Relaxed structures: V2NbMoTe8

In V2NbMoTe8, a fraction x of the Mo atoms was replaced by W. Every composition used one cell of 24 atoms with 2 of these sites, and the atoms and the lattice relaxed.

V2NbMoTe8 (Pmm2), spin-polarized, relaxed in rVV10:
{"group": "Pmm2", "cell": {"a": 3.672, "b": 13.836, "c": 6.347}, "sites": [["Mo", "1c", 0.5, 0, 0.5156], ["Nb", "1a", 0, 0, 0.9927], ["Te", "2g", 0, 0.1286, 0.341], ["Te", "2g", 0, 0.374, 0.0043], ["Te", "2h", 0.5, 0.1362, 0.8347], ["Te", "2h", 0.5, 0.3739, 0.5036], ["V", "1b", 0, 0.5, 0.3376], ["V", "1d", 0.5, 0.5, 0.8373]]}

V4Nb2MoWTe16 (Amm2), spin-polarized, relaxed in r2SCAN+rVV10:
{"group": "Amm2", "cell": {"a": 13.938, "b": 7.226, "c": 12.506}, "sites": [["Mo", "2a", 0, 0, 0.4883], ["Nb", "4d", 0, 0.2352, 0.2531], ["Te", "4c", 0.1281, 0, 0.8336], ["Te", "4c", 0.1387, 0, 0.3326], ["Te", "4c", 0.3758, 0, 0.9979], ["Te", "4c", 0.3762, 0, 0.4978], ["Te", "8f", 0.1265, 0.2475, 0.5793], ["Te", "8f", 0.376, 0.2498, 0.7477], ["V", "2b", 0.5, 0, 0.3309], ["V", "2b", 0.5, 0, 0.8313], ["V", "4e", 0.5, 0.2497, 0.0811], ["W", "2a", 0, 0, 0.9994]]}

V2NbWTe8 (Pmm2), spin-polarized, relaxed in rVV10:
{"group": "Pmm2", "cell": {"a": 3.666, "b": 13.896, "c": 6.339}, "sites": [["Nb", "1a", 0, 0, 0.9875], ["Te", "2g", 0, 0.1273, 0.3405], ["Te", "2g", 0, 0.3745, 0.0042], ["Te", "2h", 0.5, 0.1374, 0.8353], ["Te", "2h", 0.5, 0.3742, 0.5034], ["V", "1b", 0, 0.5, 0.3376], ["V", "1d", 0.5, 0.5, 0.837], ["W", "1c", 0.5, 0, 0.5212]]}

V2NbWTe8 (Pmm2), spin-polarized, relaxed in r2SCAN+rVV10:
{"group": "Pmm2", "cell": {"a": 3.615, "b": 13.942, "c": 6.251}, "sites": [["Nb", "1a", 0, 0, 0.9873], ["Te", "2g", 0, 0.1249, 0.3411], ["Te", "2g", 0, 0.3761, 0.0041], ["Te", "2h", 0.5, 0.1349, 0.8348], ["Te", "2h", 0.5, 0.376, 0.5036], ["V", "1b", 0, 0.5, 0.3374], ["V", "1d", 0.5, 0.5, 0.8371], ["W", "1c", 0.5, 0, 0.5214]]}
